Relaxed structures from a DFT study of interstitial H in amorphous In-Ga-Zn oxide (In:Ga:Zn = 4:1:1)

They can include metastable forms and reference structures, such as a clean host or a free molecule. Learned potentials proposed many of the starting structures, and made any amorphous part.

A periodic cell (Ga12HIn48O102Zn12, charge -1), relaxed in r2SCAN:
175
Lattice="13.1748 0 0 0 13.1748 0 0 0 13.1748" pbc="T T T"
O 7.042 3.662 0.031
O 12.946 5.809 0
In 8.787 4.838 0.221
O 1.846 10.696 0.171
O 10.16 3.205 0.316
In 1.265 4.233 0.281
O 9.573 9.916 0.525
Ga 11.352 10.091 0.47
O 1.935 2.142 0.636
In 4.775 4.788 0.628
Ga 0.685 7.249 0.603
In 5.573 12.478 0.683
O 12.58 8.678 0.765
Zn 9.779 1.269 0.883
Zn 0.546 12.008 0.902
O 9.962 6.681 0.952
O 2.758 5.375 1.119
O 7.076 8.796 1.145
Ga 6.662 2.24 1.291
O 3.659 8.417 1.328
Ga 2.978 10.127 1.56
In 11.669 3.167 1.774
O 7.518 12.056 1.766
O 4.536 11.035 1.935
O 12.23 10.984 1.878
O 11.321 1.129 2.079
O 5.655 0.838 2.235
O 8.348 1.965 2.226
O 5.546 3.506 2.156
In 8.262 10.198 2.189
O 5.099 6.259 2.254
O 1.181 7.596 2.287
O 0.346 3.822 2.366
O 8.387 5.069 2.359
In 5.516 8.334 2.357
Ga 0.157 9.272 2.489
O 0.785 13.021 2.561
In 1.226 1.888 2.655
In 2.977 6.706 2.846
O 1.683 10.31 2.864
In 9.667 6.671 2.994
In 8.109 0.195 3.302
In 6.463 4.999 3.296
In 11.823 12.678 3.312
O 3.088 2.352 3.367
Zn 8.994 3.455 3.416
O 9.103 8.709 3.4
Ga 4.527 1.239 3.619
O 10.851 3.887 3.591
O 6.463 9.746 3.616
O 9.818 12.214 3.789
In 5.314 11.406 3.945
O 12.624 8.719 4.053
O 3.763 12.761 4.136
In 1.701 12.041 4.204
O 4.148 8.022 4.296
O 13.126 1.828 4.389
O 2.329 5.631 4.541
O 6.983 6.723 4.468
O 6.743 12.698 4.682
In 12.626 3.842 4.784
O 7.733 3.992 4.799
In 3.123 3.718 4.871
O 4.938 4.722 4.969
In 11.442 7.228 4.999
In 7.673 8.683 4.963
O 12.803 11.638 4.998
O 5.165 1.965 5.194
O 8.684 1.076 5.487
O 2.232 10.522 5.622
Zn 9.252 12.138 5.646
In 5.205 6.662 5.704
In 0.313 9.618 5.704
O 1.89 0.308 5.786
O 12.725 5.706 5.794
Zn 6.167 3.57 5.923
Zn 8.17 5.669 5.936
O 1.401 3.391 5.99
O 8.236 10.459 5.976
In 3.749 9.203 6.123
O 4.901 11.066 6.108
Ga 0.692 1.609 6.218
In 6.632 0.848 6.327
In 9.698 2.55 6.479
In 1.655 6.128 6.461
O 8.724 7.591 6.492
O 11.534 8.731 6.469
O 5.976 8.641 6.596
O 12.193 0.813 6.726
O 11.621 3.318 6.729
In 3.494 12.55 6.666
O 0.927 7.989 6.907
O 3.619 7.051 7.024
O 8.899 4.293 7.244
O 6.525 5.785 7.203
In 9.719 9.441 7.206
In 12.327 12.044 7.172
O 10.295 11.579 7.268
In 6.577 10.695 7.407
O 6.473 2.727 7.632
O 4.944 0.482 7.721
H 9.833 5.277 7.692
O 0.186 10.409 7.83
O 7.408 12.666 7.78
In 12.283 4.953 7.943
O 10.52 5.968 8.008
In 7.232 7.646 8.104
O 9.78 1.325 8.263
O 0.953 1.696 8.277
O 1.134 5.228 8.318
O 3.362 9.43 8.261
O 2.365 12.061 8.293
In 12.592 8.397 8.397
Zn 4.717 2.285 8.536
O 8.04 9.599 8.614
Zn 9.164 12.444 8.647
In 11.908 1.66 8.652
In 7.366 4.408 8.702
Ga 3.905 7.754 8.777
Ga 1.861 10.328 8.879
O 10.597 8.741 9.037
O 3.473 3.557 9.06
O 5.703 11.3 9.318
Ga 6.102 13.107 9.293
In 1.457 3.373 9.447
O 8.121 6.36 9.547
O 5.612 7.932 9.536
O 12.413 12.886 9.47
O 12.367 3.498 9.623
In 1.341 0.009 9.651
O 12.396 6.636 9.676
O 0.95 8.821 9.833
Ga 9.046 1.711 9.916
O 3.131 6.664 9.962
In 10.21 6.653 9.974
O 7.777 0.41 10.239
O 5.24 1.338 10.269
O 8.22 3.242 10.318
O 5.951 4.651 10.258
In 1.136 6.578 10.445
O 9.616 11.663 10.436
In 9.365 9.619 10.463
O 1.724 11.263 10.608
In 3.88 4.806 10.719
O 10.694 1.543 10.773
In 5.899 9.934 10.872
O 1.851 1.567 10.965
In 6.515 6.606 11.027
O 1.733 4.635 11.258
O 7.594 8.796 11.289
In 6.431 2.716 11.438
In 11.391 12.603 11.381
In 11.26 3.429 11.516
O 10.318 5.234 11.59
O 10.25 8.008 11.649
O 4.051 9.587 11.683
In 0.721 9.747 11.738
Zn 3.74 1.469 11.852
Zn 3.239 11.339 11.917
O 11.99 10.599 11.98
In 8.117 12.586 12.098
O 4.395 3.284 12.225
O 4.694 6.262 12.22
O 1.594 7.807 12.266
O 6.499 11.404 12.259
Ga 0.808 1.489 12.531
Zn 3.639 7.885 12.524
O 13.135 13.083 12.553
O 7.576 6.324 12.71
Zn 11.276 6.639 12.724
O 3.878 12.938 12.668
O 12.813 2.93 12.776
O 9.928 12.967 12.909
O 6.809 1.037 12.958
In 8.58 8.087 13.096

A periodic cell (Ga12HIn48O102Zn12, charge -1), relaxed in HSE06:
175
Lattice="13.1748 0 0 0 13.1748 0 0 0 13.1748" pbc="T T T"
In 8.827 4.846 0.236
O 1.849 10.712 0.164
In 1.219 4.229 0.275
O 10.238 3.236 0.378
Ga 11.349 10.081 0.485
O 1.947 2.139 0.631
In 4.668 4.815 0.635
Ga 0.695 7.27 0.591
O 9.575 9.878 0.555
In 5.588 12.49 0.678
O 12.577 8.68 0.792
Zn 9.813 1.284 0.87
O 9.962 6.694 0.946
Zn 0.544 12.017 0.918
O 2.695 5.386 1.131
O 7.066 8.736 1.152
Ga 6.702 2.234 1.254
O 3.657 8.44 1.327
Ga 2.988 10.152 1.55
In 11.647 3.132 1.898
O 12.226 10.981 1.888
O 4.545 11.055 1.915
O 7.473 12.019 1.852
O 5.606 3.568 2.042
O 11.328 1.098 2.103
O 5.658 0.875 2.219
O 8.364 1.947 2.233
In 8.216 10.159 2.167
O 0.338 3.797 2.297
O 5.041 6.263 2.265
O 1.187 7.609 2.275
O 8.405 5.099 2.369
In 5.491 8.321 2.358
Ga 0.169 9.274 2.497
In 1.245 1.894 2.64
O 0.785 13.033 2.59
O 1.684 10.331 2.843
In 2.947 6.721 2.873
In 9.675 6.714 2.983
In 8.13 0.193 3.309
In 6.453 5.028 3.263
In 11.824 12.635 3.31
O 3.099 2.375 3.365
Zn 8.962 3.465 3.425
O 9.058 8.71 3.405
Ga 4.522 1.236 3.606
O 6.414 9.72 3.619
O 10.834 3.805 3.71
O 9.835 12.255 3.832
In 5.348 11.431 3.915
O 12.658 8.71 4.066
O 3.776 12.749 4.082
In 1.722 12.035 4.206
O 4.114 8.01 4.313
O 0.027 1.886 4.409
O 6.923 6.74 4.458
O 2.28 5.653 4.559
O 6.785 12.679 4.694
In 3.07 3.749 4.848
O 7.677 4.032 4.765
In 12.586 3.804 4.913
O 4.892 4.718 4.942
In 11.471 7.218 4.989
In 7.636 8.678 4.963
O 12.818 11.632 4.995
O 5.196 1.926 5.171
O 8.664 1.123 5.506
O 2.23 10.497 5.607
In 5.169 6.647 5.7
In 0.317 9.612 5.718
Zn 9.211 12.126 5.658
O 1.955 0.304 5.775
O 12.702 5.686 5.833
Zn 6.131 3.555 5.872
Zn 8.13 5.678 5.919
O 8.223 10.431 5.98
O 1.439 3.389 6.051
In 3.764 9.213 6.116
O 4.903 11.079 6.101
Ga 0.767 1.595 6.239
In 6.632 0.844 6.32
In 9.675 2.558 6.52
In 1.638 6.134 6.49
O 8.687 7.589 6.484
O 11.515 8.716 6.459
O 5.95 8.65 6.603
O 12.268 0.802 6.731
In 3.51 12.534 6.698
O 11.601 3.297 6.814
O 0.886 7.977 6.92
O 3.603 7.05 7.026
In 12.302 12.034 7.138
O 8.871 4.307 7.216
O 6.494 5.802 7.194
In 9.704 9.418 7.191
O 10.287 11.565 7.263
In 6.576 10.693 7.404
O 6.45 2.745 7.597
O 4.953 0.478 7.728
H 9.818 5.261 7.705
O 0.161 10.416 7.817
O 7.413 12.658 7.757
In 12.281 4.954 8.004
O 10.507 5.926 8.047
In 7.208 7.648 8.097
O 3.339 9.424 8.247
O 9.819 1.318 8.27
O 0.984 1.695 8.294
O 1.128 5.221 8.328
O 2.343 12.055 8.286
In 12.57 8.401 8.401
Zn 4.732 2.295 8.541
In 11.937 1.665 8.634
O 8.034 9.588 8.6
In 7.333 4.422 8.665
Zn 9.169 12.434 8.659
Ga 3.902 7.758 8.773
Ga 1.841 10.323 8.869
O 10.578 8.723 9.02
O 3.476 3.55 9.091
O 5.737 11.305 9.327
Ga 6.123 13.114 9.277
In 1.469 3.374 9.458
O 8.104 6.366 9.53
O 5.605 7.92 9.535
O 12.411 12.918 9.5
In 1.334 0.005 9.646
O 12.388 3.478 9.636
O 12.395 6.641 9.679
O 0.917 8.842 9.831
Ga 9.061 1.722 9.905
In 10.186 6.638 9.982
O 3.115 6.677 9.958
O 7.817 0.387 10.197
O 8.184 3.233 10.231
O 5.942 4.671 10.244
O 5.292 1.356 10.263
In 9.352 9.605 10.438
O 9.635 11.636 10.444
In 1.13 6.586 10.457
O 1.725 11.265 10.596
In 3.879 4.825 10.713
O 10.667 1.565 10.807
In 5.918 9.956 10.891
O 1.889 1.534 10.96
In 6.515 6.601 11.02
O 1.747 4.649 11.252
O 7.592 8.799 11.281
In 6.447 2.755 11.418
In 11.392 12.609 11.396
In 11.285 3.423 11.536
O 10.328 5.214 11.585
O 10.233 8.002 11.629
O 4.078 9.607 11.681
In 0.72 9.774 11.73
Zn 3.776 1.476 11.839
Zn 3.237 11.35 11.909
O 12 10.609 12.011
In 8.119 12.608 12.065
O 4.437 3.309 12.226
O 4.688 6.269 12.225
O 1.59 7.844 12.255
O 6.553 11.384 12.291
Ga 0.839 1.478 12.517
Zn 3.641 7.912 12.518
O 3.921 12.938 12.641
O 13.133 13.091 12.566
O 12.865 2.919 12.704
O 7.603 6.302 12.675
Zn 11.272 6.637 12.716
O 6.801 0.994 12.95
O 9.914 12.971 12.901
O 7.235 3.549 13.147
O 12.967 5.846 13.128
In 8.571 8.076 13.078

A periodic cell (Ga12In48O102Zn12), relaxed in r2SCAN:
174
Lattice="13.1748 0 0 0 13.1748 0 0 0 13.1748" pbc="T T T"
In 8.757 4.785 0.156
O 1.922 10.649 0.208
O 10.144 3.151 0.298
In 1.192 4.191 0.251
Ga 11.421 10.01 0.459
In 4.623 4.783 0.576
Ga 0.865 7.161 0.623
O 1.898 2.149 0.654
O 12.678 8.627 0.742
O 9.652 9.833 0.738
In 5.546 12.486 0.704
Zn 9.719 1.207 0.848
Zn 0.645 11.991 0.924
O 2.599 5.502 1.032
O 9.903 6.552 1.006
Ga 6.617 2.219 1.229
O 3.88 8.417 1.4
Ga 3.08 10.084 1.61
O 7.475 12.087 1.732
In 11.569 3.093 1.827
O 7.634 8.363 1.775
O 12.284 10.937 1.849
O 5.345 3.393 1.957
O 4.594 11.052 2.006
O 8.32 1.918 2.097
O 11.157 1.06 2.189
O 5.665 0.808 2.327
O 8.133 4.867 2.307
O 5.025 6.12 2.292
O 1.286 7.629 2.309
In 8.437 10.403 2.342
O 0.239 3.827 2.356
Ga 0.241 9.266 2.447
In 5.666 8.169 2.612
O 0.729 13.043 2.569
In 1.204 1.918 2.687
In 8.752 6.758 2.732
In 3.006 6.645 2.916
O 1.734 10.329 2.859
In 11.729 12.529 3.233
In 7.989 0.267 3.295
In 6.241 4.679 3.323
O 3.049 2.394 3.384
Zn 8.945 3.39 3.436
Ga 4.442 1.216 3.636
O 10.756 3.914 3.605
O 9.625 11.884 3.599
O 6.705 9.818 3.66
O 12.664 8.795 4.02
In 5.348 11.401 3.982
O 9.666 7.999 4.057
O 6.929 6.865 4.163
In 1.649 12.055 4.201
O 3.714 12.718 4.195
O 4.227 8.025 4.338
O 13.091 1.91 4.397
O 7.356 3.244 4.447
O 2.46 5.523 4.598
In 12.651 3.942 4.681
O 6.689 12.781 4.745
In 11.442 7.445 4.967
O 12.726 11.64 4.969
In 3.296 3.555 5.095
O 5.086 4.698 5.144
In 7.746 8.613 5.096
O 4.827 1.922 5.308
O 8.852 0.915 5.382
O 12.6 5.844 5.576
O 2.239 10.524 5.611
Zn 9.203 12.119 5.588
In 0.347 9.638 5.727
In 5.318 6.656 5.751
O 1.727 0.257 5.851
O 1.42 3.421 6.008
O 8.274 10.433 5.997
Zn 6.724 3.939 6.116
In 3.743 9.192 6.149
O 4.907 11.027 6.105
Ga 0.618 1.684 6.212
In 6.577 1.052 6.282
In 9.972 2.324 6.375
In 1.667 6.094 6.431
O 11.569 8.832 6.514
O 11.705 3.41 6.618
O 6.06 8.604 6.606
In 3.489 12.609 6.596
O 12.079 0.886 6.747
O 8.8 7.673 6.678
Zn 9.079 5.801 6.795
O 8.723 3.959 6.918
O 0.943 7.965 6.884
O 3.676 7.063 7.018
In 12.351 12.089 7.135
O 6.725 5.794 7.214
O 10.311 11.631 7.232
In 9.77 9.538 7.309
In 6.598 10.769 7.392
O 4.933 0.495 7.696
O 6.437 2.753 7.68
O 7.403 12.757 7.725
O 0.227 10.452 7.825
In 12.198 4.96 7.953
O 10.456 5.925 8.099
O 1.048 5.223 8.238
In 7.229 7.695 8.21
O 9.801 1.318 8.281
O 0.908 1.69 8.279
O 3.386 9.424 8.278
O 2.467 12.068 8.306
In 12.638 8.404 8.42
Zn 4.665 2.303 8.482
Zn 9.155 12.487 8.599
O 8.035 9.657 8.669
In 11.918 1.607 8.767
In 7.459 4.38 8.757
Ga 3.898 7.743 8.791
Ga 1.899 10.354 8.892
O 3.418 3.576 8.98
O 10.642 8.779 9.095
Ga 6.083 13.154 9.231
O 5.735 11.333 9.301
In 1.409 3.398 9.403
O 12.451 12.845 9.491
In 1.388 0.003 9.63
O 12.322 3.502 9.626
O 8.129 6.366 9.617
O 5.605 7.927 9.597
O 12.42 6.665 9.715
O 0.987 8.836 9.843
Ga 9.057 1.704 9.922
O 3.096 6.607 9.898
In 10.257 6.67 10.028
O 7.73 0.468 10.245
O 5.186 1.349 10.236
O 5.95 4.627 10.234
O 8.283 3.26 10.349
O 9.608 11.705 10.4
In 1.136 6.589 10.522
In 9.4 9.66 10.5
O 1.749 11.267 10.626
In 3.856 4.776 10.658
O 10.701 1.514 10.791
In 5.92 9.958 10.839
O 1.834 1.552 10.967
In 6.492 6.548 11.067
O 1.705 4.612 11.224
In 6.395 2.686 11.389
O 7.633 8.865 11.374
In 11.397 12.571 11.397
In 11.238 3.425 11.53
O 10.316 5.248 11.643
O 10.293 8.039 11.719
O 4.097 9.59 11.693
Zn 3.722 1.451 11.828
In 0.762 9.737 11.762
Zn 3.265 11.329 11.931
O 11.985 10.551 11.965
In 8.062 12.603 12.072
O 4.341 3.287 12.168
O 4.659 6.247 12.197
O 1.694 7.824 12.283
O 6.496 11.358 12.305
Ga 0.801 1.451 12.536
Zn 3.715 7.917 12.585
O 13.13 13.042 12.598
O 3.848 12.942 12.698
O 12.782 2.876 12.771
O 7.531 6.37 12.78
Zn 11.287 6.626 12.849
O 6.701 1.003 12.929
O 9.894 12.896 12.897
O 7.051 3.612 13.122
O 12.999 5.843 13.111
In 8.636 8.095 13.093
